Relaxed surfaces of Pt5Si3 (Amm2)

Miller indices refer to the conventional cell with roughly a = 3.5 Å, b = 11.6 Å, c = 6.1 Å. A slab's termination, or an adsorbate's site, needn't be the most stable one. Unless it was free, the lattice is the bulk crystal's, which may come from another functional.

A (131) slab (25 Pt and 15 Si atoms), relaxed in PBEsol with the first 12 atoms held:
40
Lattice="7.1939 0 0 -0.906 7.2792 0 0 0 24.9729" pbc="T T F"
Si 1.961 4.755 10.639
Si 4.661 2.4 10.699
Pt 0.899 0.764 11.909
Si 5.61 6.2 11.886
Pt 2.55 3.039 12.349
Pt 3.172 5.772 12.398
Pt 5.393 3.854 12.464
Pt 5.25 1.022 12.691
Si 0.167 2.759 13.027
Si 2.867 0.404 13.087
Si 3.816 4.204 14.274
Pt 5.393 6.047 14.297
Si 2.996 2.844 7.226
Pt 4.556 4.618 7.232
Pt 0.635 2.457 7.589
Pt 6.188 6.945 7.641
Pt 2.674 0.499 7.708
Si -0.453 4.521 8.011
Pt 1.922 5.037 8.117
Si 3.82 6.722 8.111
Si 1.027 0.9 9.443
Pt 2.656 2.684 9.611
Pt 5.82 0.477 9.997
Pt 4.318 5.023 9.99
Pt -0.009 5.823 10.093
Pt -0.236 3.051 10.209
Pt 0.754 1.031 14.741
Pt 1.396 3.764 14.76
Pt 3.613 1.849 14.911
Pt 2.582 6.284 15.025
Si 0.211 5.755 15.412
Si 5.582 0.708 15.582
Si 1.853 2.242 16.772
Pt 3.463 4.062 16.761
Pt 0.845 7.157 17.219
Pt 0.545 4.368 17.337
Pt 5.36 6.16 17.251
Pt 6.77 1.665 17.354
Si 2.995 6.299 17.477
Si 5.566 3.629 17.559

A (031) slab (20 Pt and 12 Si atoms), relaxed in PBEsol with the first 16 atoms held:
32
Lattice="3.5924 0 0 0 11.1696 0 0 0 25.2843" pbc="T T F"
Si 0 1.908 10.226
Si 0 9.261 10.226
Si 1.796 5.585 10.286
Pt 0 4.156 11.071
Pt 0 7.014 11.071
Pt 0 0 11.623
Pt 1.796 2.128 11.942
Pt 1.796 9.041 11.942
Si 0 3.677 13.343
Si 0 7.493 13.343
Si 1.796 0 13.402
Pt 0 1.429 14.187
Pt 0 9.741 14.187
Pt 0 5.585 14.74
Pt 1.796 3.456 15.058
Pt 1.796 7.713 15.058
Si 0 3.659 7.093
Si 0 7.511 7.093
Si 1.796 0 7.608
Pt 0 1.425 7.945
Pt 0 9.744 7.945
Pt 0 5.585 8.489
Pt 1.796 3.451 8.741
Pt 1.796 7.719 8.741
Si 0 1.81 16.475
Si 0 9.359 16.475
Si 1.796 5.585 16.612
Pt 0 4.121 17.257
Pt 0 7.048 17.257
Pt 1.796 2.062 17.9
Pt 1.796 9.108 17.9
Pt 0 0 17.966
